Relaxed structures: Cu3Sb with Ag on 4 of 18 Cu sites

The cell and atoms relaxed within their starting symmetry. The learned potential PET-MAD chose the sites of any additives.

The crystal (Ag4Cu14Sb6), relaxed in r2SCAN:
24
Lattice="6.5664 -0.2906 -0.0166 2.5595 7.0195 0.2186 0.8198 1.7776 8.3616" pbc="T T T"
Ag 6.399 6.163 0.711
Cu 1.923 3.931 0.894
Cu 6.103 3.401 1.43
Sb 3.515 6.295 1.414
Sb 3.798 2.314 1.848
Cu 1.119 1.961 2.354
Cu 5.451 0.332 2.605
Cu 5.566 6.798 3.284
Sb 7.256 4.742 3.366
Cu 5.66 2.62 3.825
Ag 3.642 4.683 4.017
Cu 3.138 2.003 4.313
Sb 3.438 7.72 4.903
Cu 7.384 7.464 5.336
Cu 5.354 6.037 5.648
Ag 1.384 3.465 5.724
Sb 4.741 2.951 6.327
Cu 3.319 5.1 6.72
Cu 5.266 8.304 6.97
Sb 7.416 5.592 7.245
Cu 2.951 7.507 7.505
Cu 5.036 6.053 8.221
Ag 6.81 2.803 8.35
Cu 2.927 3.213 8.369
